Relaxed crystal structures

GeAs (Fm-3m), relaxed in r2SCAN:
{"group": "Fm-3m", "cell": {"a": 5.375}, "sites": [["Ge", "4a", 0, 0, 0], ["As", "4b", 0.5, 0.5, 0.5]]}

GeAs (Fm-3m), relaxed in PBEsol:
{"group": "Fm-3m", "cell": {"a": 5.345}, "sites": [["Ge", "4a", 0, 0, 0], ["As", "4b", 0.5, 0.5, 0.5]]}

GaGe (P-3m1), relaxed in r2SCAN:
{"group": "P-3m1", "cell": {"a": 4.203, "c": 6.197}, "sites": [["Ge", "2c", 0, 0, 0.2079], ["Ga", "2d", "1/3", "2/3", 0.2619]]}

GaGe (R-3m), no spin, relaxed in r2SCAN:
{"group": "R-3m", "cell": {"a": 4.182, "c": 18.389}, "sites": [["Ge", "6c", 0, 0, 0.0676], ["Ga", "6c", 0, 0, 0.4271]]}

AlGe (Pmma), relaxed in r2SCAN:
{"group": "Pmma", "cell": {"a": 4.009, "b": 3.967, "c": 19.867}, "sites": [["Ge", "2e", 0.25, 0, 0.0359], ["Ge", "2f", 0.25, 0.5, 0.1084], ["Ge", "2f", 0.25, 0.5, 0.8196], ["Ge", "2e", 0.25, 0, 0.7409], ["Al", "2e", 0.25, 0, 0.3437], ["Al", "2f", 0.25, 0.5, 0.6457], ["Al", "2f", 0.25, 0.5, 0.4475], ["Al", "2e", 0.25, 0, 0.5483]]}

AuGe (Pmma), no spin, relaxed in r2SCAN:
{"group": "Pmma", "cell": {"a": 4.013, "b": 4.007, "c": 20.405}, "sites": [["Ge", "2e", 0.25, 0, 0.0348], ["Ge", "2f", 0.25, 0.5, 0.1047], ["Ge", "2f", 0.25, 0.5, 0.8254], ["Ge", "2e", 0.25, 0, 0.7537], ["Au", "2e", 0.25, 0, 0.3207], ["Au", "2f", 0.25, 0.5, 0.6521], ["Au", "2f", 0.25, 0.5, 0.4483], ["Au", "2e", 0.25, 0, 0.5545]]}

AuGe (Cmmm), relaxed in r2SCAN:
{"group": "Cmmm", "cell": {"a": 4.036, "b": 70.344, "c": 4.029}, "sites": [["Au", "2a", 0, 0, 0], ["Au", "2c", 0.5, 0, 0.5], ["Au", "4i", 0, 0.4697, 0], ["Au", "4j", 0, 0.0304, 0.5], ["Au", "4i", 0, 0.0604, 0], ["Au", "4j", 0, 0.4389, 0.5], ["Au", "4j", 0, 0.0894, 0.5], ["Au", "4i", 0, 0.4032, 0], ["Ge", "4j", 0, 0.3816, 0.5], ["Ge", "4j", 0, 0.1391, 0.5], ["Ge", "4i", 0, 0.1593, 0], ["Ge", "4i", 0, 0.3205, 0], ["Ge", "4j", 0, 0.3004, 0.5], ["Ge", "4j", 0, 0.2198, 0.5], ["Ge", "4i", 0, 0.2399, 0]]}

AuGe (Cmmm), no spin, relaxed in r2SCAN:
{"group": "Cmmm", "cell": {"a": 3.995, "b": 41.194, "c": 3.934}, "sites": [["Au", "2a", 0, 0, 0], ["Au", "2c", 0.5, 0, 0.5], ["Au", "4j", 0, 0.0541, 0.5], ["Au", "4i", 0, 0.4476, 0], ["Au", "4i", 0, 0.104, 0], ["Ge", "4j", 0, 0.379, 0.5], ["Ge", "4i", 0, 0.3389, 0], ["Ge", "4i", 0, 0.1971, 0], ["Ge", "4j", 0, 0.2327, 0.5]]}

AuGe (Pmma), relaxed in r2SCAN:
{"group": "Pmma", "cell": {"a": 4.015, "b": 4.025, "c": 30.386}, "sites": [["Ge", "2e", 0.25, 0, 0.0235], ["Ge", "2f", 0.25, 0.5, 0.0702], ["Ge", "2f", 0.25, 0.5, 0.883], ["Ge", "2e", 0.25, 0, 0.8363], ["Ge", "2e", 0.25, 0, 0.2109], ["Ge", "2f", 0.25, 0.5, 0.2589], ["Au", "2f", 0.25, 0.5, 0.6912], ["Au", "2e", 0.25, 0, 0.3273], ["Au", "2f", 0.25, 0.5, 0.3928], ["Au", "2e", 0.25, 0, 0.6055], ["Au", "2f", 0.25, 0.5, 0.5353], ["Au", "2e", 0.25, 0, 0.4646]]}

CaGe (Cmcm), relaxed in PBEsol:
{"group": "Cmcm", "cell": {"a": 4.494, "b": 10.761, "c": 3.969}, "sites": [["Ca", "4c", 0, 0.1375, 0.25], ["Ge", "4c", 0, 0.4239, 0.25]]}
